Relaxed surfaces of Ce3NpO8 (R-3m)

Miller indices refer to the conventional cell with roughly a = 3.8 Å, c = 37.2 Å. A slab's termination, or an adsorbate's site, needn't be the most stable one. Unless it was free, the lattice is the bulk crystal's, which may come from another functional.

A (10-14) slab (12 Ce, 4 Np and 32 O atoms, net moment 11.9 μB), relaxed in PBEsol:
48
Lattice="3.8053 0 0 0 13.1891 0 0 0 26.5192" pbc="T T F"
O 0 2.359 7.825
O 1.903 12.156 7.849
O 1.903 5.272 7.88
O 0 8.748 7.853
Ce 0 0.006 8.574
Ce 0 6.581 8.636
Ce 1.903 9.882 8.603
Np 1.903 3.303 8.65
O 1.903 1.256 9.342
O 1.903 7.616 9.379
O 0 10.995 9.359
O 0 4.318 9.477
O 0 0.037 10.861
O 1.903 3.386 10.938
O 0 6.504 10.945
O 1.903 9.867 10.886
Ce 1.903 1.105 11.702
Np 0 4.392 11.722
Ce 1.903 7.69 11.707
Ce 0 10.994 11.689
O 0 2.285 12.449
O 1.903 5.425 12.515
O 0 8.773 12.487
O 1.903 12.1 12.465
O 1.903 1.123 14.032
O 0 4.47 14.004
O 1.903 7.611 14.07
O 0 10.985 14.054
Ce 0 2.205 14.812
Np 1.903 5.503 14.797
Ce 0 8.791 14.817
Ce 1.903 12.09 14.83
O 0 0.028 15.633
O 1.903 3.392 15.574
O 0 6.509 15.581
O 1.903 9.859 15.658
O 1.903 5.578 17.042
O 0 2.279 17.14
O 0 8.64 17.177
O 1.903 12.09 17.16
Ce 0 0.013 17.916
Ce 1.903 3.314 17.883
Np 0 6.592 17.869
Ce 1.903 9.889 17.946
O 0 4.623 18.639
O 1.903 1.148 18.666
O 1.903 7.536 18.694
O 0 10.928 18.67

A (0001) slab (3 Ce, 1 Np and 8 O atoms, net moment 3 μB), relaxed in PBEsol with the first 6 atoms held:
12
Lattice="3.8053 0 0 -1.9026 3.2955 0 0 0 26.4385" pbc="T T F"
O 0 2.197 10.958
Np 1.903 1.098 11.639
O 0 0 12.32
O 1.903 1.098 13.86
Ce 0 0 14.734
O 0 2.197 15.489
O 0 0 7.832
Ce 0 2.197 8.575
O 1.903 1.098 9.447
O 0 0 17.03
Ce 0 2.197 17.832
O 1.903 1.098 18.59

A (10-17) slab (12 Ce, 4 Np and 32 O atoms, net moment 6.5 μB), relaxed in PBEsol with the first 19 atoms held:
48
Lattice="3.8053 0 0 -1.9026 14.621 0 0 0 27.076" pbc="T T F"
O 0 8.332 11.345
O 1.903 14.139 11.629
Ce 1.903 9.654 11.819
O 1.903 5.287 11.936
O 0 10.873 12.357
Np 0 6.444 12.512
O 0 2.015 12.668
O 1.903 7.601 13.089
Ce 1.903 3.234 13.206
O 0 13.37 13.396
O 0 4.555 13.68
Ce 0 0 13.914
O 1.903 10.066 14.148
O 1.903 1.251 14.432
Ce 0 11.387 14.622
O 0 7.02 14.739
O 1.903 12.606 15.16
Np 1.903 8.177 15.315
O 1.903 3.748 15.471
O 0 9.667 7.8
Ce 1.903 10.961 8.426
O 1.903 6.457 8.56
O 0 12.155 8.759
Ce 0 7.835 9.037
O 0 3.589 9.158
O 1.903 9.058 9.585
Np 1.903 4.697 9.753
O 1.903 0.392 9.921
O 0 5.869 10.328
Ce 0 1.513 10.413
O 1.903 11.608 10.556
O 1.903 2.875 10.898
Ce 0 12.935 11.009
O 0 9.344 15.872
Ce 0 4.907 16.118
O 0 0.466 16.176
O 1.903 6.299 16.539
Ce 1.903 1.72 16.681
O 0 11.793 16.953
O 0 2.916 17.205
Ce 1.903 13.181 17.425
O 1.903 8.809 17.511
O 0 14.335 17.931
Np 0 10.035 18.111
O 0 5.796 18.408
Ce 1.903 6.93 18.689
O 1.903 11.126 18.705
O 0 8.374 19.32

A (1 0 -1 10) slab (15 Ce, 5 Np and 40 O atoms, net moment 14.9 μB), relaxed in PBEsol with the first 28 atoms held:
60
Lattice="3.8053 0 0 0 16.5926 0 0 0 29.6986" pbc="T T F"
O 1.903 2.269 12.029
O 0 10.454 12.127
O 1.903 4.877 12.657
O 0 13.091 12.73
Np 0 6.115 13.029
Ce 1.903 14.411 13.029
O 0 15.731 13.328
O 1.903 7.352 13.401
O 0 1.775 13.931
O 1.903 9.96 14.029
Ce 1.903 3.068 14.255
Ce 0 11.343 14.273
O 0 4.45 14.499
O 1.903 12.636 14.597
O 0 7.059 15.127
O 1.903 15.272 15.2
Ce 0 0 15.499
Np 1.903 8.296 15.499
O 1.903 1.32 15.798
O 0 9.534 15.871
O 1.903 3.957 16.401
O 0 12.142 16.499
Ce 0 5.249 16.725
Ce 1.903 13.525 16.743
O 1.903 6.632 16.969
O 0 14.817 17.067
O 1.903 9.24 17.596
O 0 0.861 17.669
O 0 8.546 7.869
Ce 1.903 9.881 8.279
O 0 11.184 8.435
O 1.903 5.424 9.131
Ce 0 6.878 9.37
O 1.903 8.146 9.707
O 0 2.724 10.2
O 1.903 10.752 10.276
Np 1.903 3.899 10.607
Ce 0 12.168 10.58
O 1.903 13.336 10.836
O 0 5.16 10.977
O 1.903 16.284 11.519
O 0 7.746 11.552
Ce 0 0.857 11.791
Ce 1.903 9.123 11.847
Ce 1.903 2.194 17.941
Np 0 10.51 17.921
O 0 3.42 18.209
O 1.903 11.737 18.302
O 0 6.331 18.897
O 1.903 14.327 18.955
Ce 1.903 7.487 19.159
Ce 0 15.772 19.205
O 0 8.922 19.429
O 1.903 0.391 19.518
O 0 11.48 19.993
Np 1.903 12.751 20.377
O 0 13.932 20.794
O 1.903 8.526 21.326
Ce 0 9.78 21.461
O 1.903 11.238 21.835

A (1 0 -1 16) slab (18 Ce, 6 Np and 48 O atoms, net moment 17.9 μB), relaxed in PBEsol with the first 36 atoms held:
72
Lattice="3.8053 0 0 0 21.5303 0 0 0 30.8076" pbc="T T F"
O 1.903 6.801 13.421
O 1.903 9.484 13.433
Ce 0 0.009 13.512
O 1.903 1.363 13.5
O 1.903 4.067 13.482
Ce 0 5.4 13.5
Np 0 10.774 13.512
Ce 0 16.149 13.523
O 1.903 17.481 13.542
O 1.903 20.185 13.523
O 1.903 12.064 13.59
O 1.903 14.747 13.603
O 0 9.492 15.324
O 0 12.174 15.337
O 0 1.345 15.427
Ce 1.903 2.699 15.415
O 0 4.053 15.404
O 0 6.757 15.385
Ce 1.903 8.09 15.404
Np 1.903 13.464 15.415
Ce 1.903 18.839 15.427
O 0 20.171 15.445
O 0 14.754 15.494
O 0 17.437 15.506
O 1.903 12.182 17.228
O 1.903 14.864 17.24
Ce 0 -0.001 17.33
O 1.903 1.331 17.349
O 1.903 4.035 17.33
Ce 0 5.389 17.319
O 1.903 6.743 17.307
O 1.903 9.448 17.289
Ce 0 10.78 17.307
Np 0 16.154 17.319
O 1.903 17.445 17.397
O 1.903 20.127 17.409
O 0 12.036 7.934
O 0 14.739 7.901
Ce 1.903 13.419 8.037
O 1.903 17.454 9.734
Ce 0 10.72 9.77
O 1.903 12.05 9.809
O 1.903 14.749 9.786
Ce 0 16.157 9.758
O 1.903 9.264 9.869
O 0 6.852 11.536
O 0 17.474 11.649
Ce 1.903 18.85 11.633
O 0 20.157 11.616
Np 1.903 8.088 11.653
O 0 9.393 11.725
O 0 12.033 11.701
Ce 1.903 13.449 11.678
O 0 14.788 11.654
O 0 14.868 19.11
Ce 1.903 2.721 19.209
O 0 3.976 19.238
O 0 12.151 19.18
Ce 1.903 13.464 19.179
O 0 17.521 19.154
Np 1.903 18.833 19.167
O 0 1.263 19.305
O 0 20.117 19.256
Np 0 0.021 21.048
O 1.903 17.561 20.997
O 1.903 20.212 20.968
O 1.903 14.837 21.071
Ce 0 16.138 21.062
O 1.903 1.254 21.186
Ce 1.903 18.885 22.776
O 0 20.377 22.81
O 0 17.618 22.927

A (11-26) slab (18 Ce, 6 Np and 48 O atoms, net moment 17.9 μB), relaxed in PBEsol with the first 30 atoms held:
72
Lattice="6.5909 0 0 2.197 13.0048 0 0 0 27.9169" pbc="T T F"
O 3.295 0.595 11.922
O 4.394 6.955 11.879
Ce 5.492 1.316 12.143
Ce 6.591 7.792 12.135
O 1.098 2.152 12.399
O 2.197 8.513 12.356
O 5.492 3.624 12.849
O 6.591 10.021 12.817
Np 1.098 4.276 13.049
Ce 2.197 10.778 13.049
O 3.295 4.927 13.248
O 4.394 11.535 13.28
O 6.591 0.038 13.742
O 1.098 6.399 13.698
Ce 2.197 0.759 13.963
Ce 3.295 7.235 13.954
O 4.394 1.596 14.218
O 5.492 7.956 14.175
O 3.295 9.465 14.637
O 2.197 3.068 14.669
Np 4.394 3.719 14.868
Ce 5.492 10.221 14.868
O 6.591 4.37 15.067
O 7.689 10.978 15.1
O 4.394 5.842 15.518
O 5.492 12.486 15.561
Ce 5.492 0.203 15.782
Ce 6.591 6.678 15.774
O 1.098 1.039 16.038
O 2.197 7.4 15.994
O 7.126 6.665 7.959
Ce 7.011 8.835 8.585
O 1.374 3.629 8.746
O 2.447 9.464 8.683
O 6.891 10.99 9.141
Np 1.328 5.446 9.416
O 3.433 6.002 9.613
Ce 2.31 11.879 9.56
O 4.398 12.67 9.625
O 6.648 1.048 10.161
O 7.85 7.491 10.192
Ce 2.106 1.885 10.326
O 5.567 8.944 10.319
Ce 3.382 8.308 10.381
O 4.289 2.827 10.604
O 3.364 10.558 10.997
O 2.16 4.238 11.098
Ce 5.544 11.377 11.133
O 6.466 5.422 11.189
Np 4.341 4.794 11.266
O 7.72 12.071 11.458
O 6.561 8.928 16.459
O 5.618 2.572 16.728
Np 1.152 3.201 16.651
O 3.333 3.757 16.819
Ce 2.146 9.622 16.784
O 4.326 10.442 16.92
O 1.204 5.168 17.313
Ce 4.307 12.691 17.536
Ce 3.386 6.11 17.591
O 2.122 12.055 17.598
O 4.234 0.504 17.725
O 5.435 6.947 17.756
O 2.059 1.993 18.303
O 3.292 8.329 18.292
Ce 5.38 9.12 18.357
Np 4.165 2.548 18.501
O 7.389 10.009 18.776
O 4.118 4.365 19.171
O 5.242 11.535 19.234
Ce 7.269 12.164 19.331
O 4.957 1.33 19.958
